Relaxed point defects in GaIn15N16 (I-43m)

Each is one defect in a periodic cell, named by the atoms that it adds and removes. Nearby atoms may have rearranged, and its site needn't be the most stable one. Unless it was free, the lattice is the bulk crystal's, which may come from another functional.

Ga in place of one N atom (Ga3In30N31, charge -1, atomic moments summing to 0.7 μB), loosely relaxed in r2SCAN+rVV10:
64
Lattice="0 0 -9.9053 0 9.9053 0 9.9053 0 0" pbc="T T T"
In 4.946 0.004 -9.903
In 7.437 2.462 -9.896
In 0.008 4.939 -9.902
In 2.458 7.453 -9.903
Ga 3.721 3.708 -8.805
N 8.763 8.758 -8.757
N 1.054 1.048 -8.744
N 6.296 6.303 -8.68
N 6.213 1.211 -8.636
N 8.652 3.717 -8.648
N 1.22 6.212 -8.644
N 3.718 8.655 -8.646
In 0.008 2.448 -7.457
In 2.447 0.003 -7.447
In 7.374 4.946 -7.417
In 4.955 7.389 -7.41
In 9.873 7.468 -7.448
In 7.477 9.874 -7.446
In 5.029 2.374 -7.208
In 2.39 5.063 -7.211
N 8.652 1.243 -6.19
N 8.662 6.193 -6.215
N 1.238 8.642 -6.188
N 6.207 8.665 -6.205
N 3.674 1.144 -6.1
N 1.166 3.682 -6.124
N 6.145 3.821 -6.025
N 3.833 6.15 -6.022
In 7.412 7.402 -4.969
In 9.899 9.899 -4.965
In 2.5 2.499 -4.924
In 7.428 2.487 -4.933
Ga 4.96 4.952 -4.926
In 9.874 4.974 -4.926
In 2.487 7.426 -4.927
In 4.985 9.874 -4.917
N 3.811 3.812 -3.793
N 6.114 6.109 -3.817
N 1.227 1.232 -3.721
N 6.208 1.236 -3.692
N 8.679 3.698 -3.726
N 1.23 6.2 -3.699
N 3.697 8.681 -3.732
N 8.651 8.651 -3.724
In 7.462 4.979 -2.555
In 4.987 7.472 -2.57
In 7.461 0.011 -2.455
In 9.849 2.427 -2.489
In 4.952 2.511 -2.476
In 2.509 4.953 -2.475
In 0.01 7.455 -2.459
In 2.426 9.849 -2.498
N 3.691 6.342 -1.353
N 3.717 1.165 -1.332
N 1.174 3.711 -1.325
N 6.305 3.709 -1.322
N 8.677 6.188 -1.259
N 6.195 8.674 -1.26
N 8.748 1.139 -1.133
N 1.131 8.755 -1.142
In 2.256 2.242 -0.163
In 5.126 5.178 -0.205
In 7.507 7.502 -0.032
Ga 9.862 9.864 -0.013

In in place of one N atom (Ga2In31N31, charge +2), loosely relaxed in r2SCAN+rVV10:
64
Lattice="0 0 -9.9053 0 9.9053 0 9.9053 0 0" pbc="T T T"
In 2.802 4.585 -9.575
N 1.051 1.025 -8.708
N 6.154 1.277 -8.661
N 1.318 6.101 -8.689
N 8.767 8.758 -8.731
N 8.618 3.7 -8.644
N 6.339 6.313 -8.592
N 3.733 8.672 -8.644
In 9.883 2.437 -7.46
In 7.437 0.008 -7.442
In 4.994 2.561 -7.397
In 4.962 7.431 -7.395
In 9.893 7.468 -7.438
In 2.458 9.893 -7.42
In 7.445 4.956 -7.345
In 2.368 5.118 -6.942
N 3.718 1.273 -6.252
N 8.639 1.253 -6.198
N 8.703 6.217 -6.185
N 1.249 8.646 -6.188
N 6.199 8.688 -6.204
N 1.169 3.648 -6.131
N 6.1 3.841 -6.088
N 3.872 6.18 -6.002
In 4.975 0.021 -4.967
In 9.874 0.001 -4.972
In 7.393 2.48 -4.964
In 7.397 7.426 -4.961
In 2.509 2.452 -4.933
Ga 4.989 4.959 -4.926
In 9.846 4.956 -4.9
In 2.497 7.488 -4.908
N 3.825 3.792 -3.848
N 6.102 6.102 -3.802
N 1.241 1.229 -3.727
N 6.192 1.24 -3.707
N 8.67 3.663 -3.709
N 1.219 6.229 -3.729
N 3.749 8.674 -3.693
N 8.644 8.66 -3.733
In 2.497 4.949 -2.657
In 7.438 4.953 -2.579
In 7.44 0.003 -2.483
In 9.884 2.422 -2.474
In 4.944 2.495 -2.52
In 4.979 7.401 -2.507
In 9.885 7.466 -2.478
In 2.433 9.849 -2.518
N 3.744 1.167 -1.322
N 6.283 3.648 -1.298
N 8.614 6.208 -1.288
N 6.18 8.647 -1.261
N 8.77 1.113 -1.154
N 1.278 3.756 -1.232
N 1.122 8.762 -1.163
N 3.69 6.102 -1.149
In 2.266 2.025 -0.149
In 5.44 5.09 -0.074
In 7.482 2.394 -0.006
In 9.736 4.946 -0.029
In 7.506 7.539 -0.02
In 2.45 7.587 -0.002
Ga 9.848 9.848 -0.011
In 4.977 9.892 -0.005

In in place of one N atom (Ga2In31N31, charge +4), loosely relaxed in r2SCAN+rVV10:
64
Lattice="0 0 -9.9053 0 9.9053 0 9.9053 0 0" pbc="T T T"
In 7.594 2.453 -9.894
In 9.877 4.989 -9.899
In 2.394 7.492 -9.9
In 4.951 9.742 -9.898
Ga 9.838 9.848 -9.898
In 4.602 2.818 -9.593
N 1.036 1.06 -8.689
N 6.094 1.333 -8.684
N 1.254 6.181 -8.659
N 8.741 8.777 -8.719
N 8.671 3.742 -8.631
N 6.284 6.321 -8.596
N 3.695 8.627 -8.63
In 9.876 2.459 -7.407
In 7.427 4.969 -7.387
In 9.897 7.462 -7.424
In 2.437 9.884 -7.439
In 7.453 9.904 -7.423
In 2.428 5.042 -7.317
In 4.943 7.44 -7.341
In 5.112 2.36 -6.94
N 8.634 1.253 -6.171
N 1.231 3.703 -6.206
N 8.674 6.213 -6.196
N 1.244 8.654 -6.179
N 6.199 8.703 -6.182
N 3.638 1.181 -6.122
N 3.812 6.097 -6.089
N 6.162 3.875 -6.006
In 7.416 7.412 -4.951
In 9.896 9.885 -4.952
In 2.446 2.511 -4.915
In 7.466 2.5 -4.901
Ga 4.943 4.991 -4.926
In 9.9 4.993 -4.944
In 2.462 7.408 -4.943
In 4.949 9.859 -4.899
N 3.784 3.833 -3.834
N 6.082 6.115 -3.802
N 6.214 1.224 -3.707
N 1.223 1.254 -3.704
N 8.65 3.757 -3.691
N 1.227 6.205 -3.689
N 3.653 8.696 -3.694
N 8.648 8.656 -3.718
In 4.951 2.52 -2.655
In 4.95 7.462 -2.578
In 9.828 2.455 -2.524
In 2.493 4.959 -2.516
In 7.398 5.001 -2.514
In 9.897 7.456 -2.466
In 2.402 9.888 -2.466
In 7.463 9.896 -2.459
N 1.167 3.766 -1.312
N 3.639 6.302 -1.297
N 6.195 8.634 -1.271
N 8.771 1.134 -1.153
N 3.75 1.334 -1.164
N 6.115 3.688 -1.153
N 8.635 6.193 -1.248
N 1.114 8.783 -1.137
In 1.946 2.216 -0.215
In 5.144 5.47 -0.167
In 7.527 7.516 -0.005

In in place of one N atom (Ga2In31N31, charge -2), loosely relaxed in r2SCAN+rVV10:
64
Lattice="0 0 -9.9053 0 9.9053 0 9.9053 0 0" pbc="T T T"
In 7.446 2.45 -9.899
In 2.447 7.449 -9.899
In 3.744 3.732 -8.786
N 8.761 8.757 -8.771
N 1.005 1.007 -8.692
N 6.307 1.104 -8.677
N 1.106 6.303 -8.677
N 6.348 6.351 -8.657
N 8.647 3.714 -8.645
N 3.712 8.651 -8.645
In 9.901 2.461 -7.428
In 7.376 4.944 -7.408
In 4.943 7.38 -7.407
In 9.833 7.506 -7.422
In 7.51 9.83 -7.423
In 2.458 9.903 -7.429
In 5.141 2.252 -7.265
In 2.266 5.137 -7.273
N 8.645 1.239 -6.169
N 8.656 6.195 -6.192
N 1.237 8.646 -6.168
N 6.197 8.658 -6.19
N 3.7 1.146 -6.102
N 1.149 3.703 -6.106
N 6.126 3.8 -6.047
N 3.801 6.131 -6.044
In 2.52 2.522 -4.958
Ga 4.937 4.938 -4.952
In 7.399 7.399 -4.952
In 0.002 0.003 -4.948
In 7.415 2.491 -4.923
In 9.877 4.986 -4.905
In 2.489 7.415 -4.923
In 4.986 9.875 -4.9
N 3.81 3.811 -3.792
N 6.092 6.093 -3.834
N 6.198 1.243 -3.675
N 1.251 1.253 -3.736
N 8.684 3.691 -3.734
N 1.242 6.198 -3.675
N 3.69 8.682 -3.732
N 8.651 8.653 -3.721
In 7.469 4.981 -2.587
In 4.981 7.468 -2.585
In 7.464 0.021 -2.453
In 9.866 2.437 -2.503
In 4.945 2.526 -2.458
In 2.525 4.946 -2.458
In 0.019 7.464 -2.453
In 2.435 9.865 -2.505
N 3.704 1.187 -1.305
N 1.189 3.705 -1.301
N 6.343 3.705 -1.346
N 8.668 6.188 -1.282
N 3.703 6.343 -1.343
N 6.188 8.67 -1.283
N 8.773 1.141 -1.147
N 1.14 8.773 -1.149
In 5.236 5.239 -0.228
In 2.162 2.162 -0.138
In 7.523 7.525 -0.054
In 9.897 4.946 0.001
In 4.945 9.9 0
Ga 9.851 9.85 -0.012

In in place of one N atom (Ga2In31N31, charge -1, atomic moments summing to 0.7 μB), relaxed in r2SCAN+rVV10:
64
Lattice="0 0 -9.9053 0 9.9053 0 9.9053 0 0" pbc="T T T"
In 7.439 2.46 -9.894
In 3.714 3.734 -8.804
N 8.757 8.761 -8.763
N 1.026 1.01 -8.712
N 6.26 1.152 -8.662
N 1.149 6.271 -8.671
N 6.335 6.341 -8.653
N 8.651 3.714 -8.648
N 3.715 8.647 -8.645
In 0.007 2.455 -7.453
In 7.378 4.938 -7.412
In 4.959 7.402 -7.397
In 9.837 7.493 -7.431
In 2.451 9.89 -7.429
In 7.5 9.858 -7.433
In 5.097 2.262 -7.214
In 2.303 5.205 -7.203
N 8.656 1.251 -6.182
N 8.661 6.183 -6.202
N 1.231 8.635 -6.173
N 6.215 8.669 -6.188
N 3.682 1.128 -6.088
N 1.184 3.705 -6.147
N 6.124 3.801 -6.051
N 3.831 6.16 -6.017
In 9.9 0.001 -4.956
In 7.412 7.393 -4.957
In 2.514 2.513 -4.946
In 7.426 2.494 -4.93
Ga 4.951 4.94 -4.939
In 9.874 4.968 -4.916
In 2.48 7.426 -4.909
In 4.998 9.876 -4.896
N 3.81 3.81 -3.796
N 6.109 6.088 -3.826
N 6.212 1.249 -3.678
N 1.237 1.253 -3.735
N 8.679 3.695 -3.718
N 1.233 6.185 -3.686
N 3.698 8.681 -3.741
N 8.653 8.65 -3.723
In 7.452 4.968 -2.556
In 4.992 7.476 -2.598
In 7.468 0.014 -2.454
In 9.863 2.435 -2.488
In 4.944 2.518 -2.472
In 2.518 4.941 -2.468
In 0.009 7.45 -2.46
In 2.421 9.846 -2.527
N 3.679 6.367 -1.371
N 3.726 1.139 -1.346
N 1.211 3.69 -1.288
N 6.272 3.726 -1.289
N 8.675 6.174 -1.27
N 6.201 8.657 -1.276
N 1.124 8.772 -1.155
N 8.754 1.148 -1.138
In 2.207 2.111 -0.185
In 5.183 5.312 -0.231
In 0.004 4.931 0.001
In 2.441 7.469 -0.004
In 7.533 7.512 -0.046
In 4.954 9.884 -0.004
Ga 9.844 9.856 -0.014
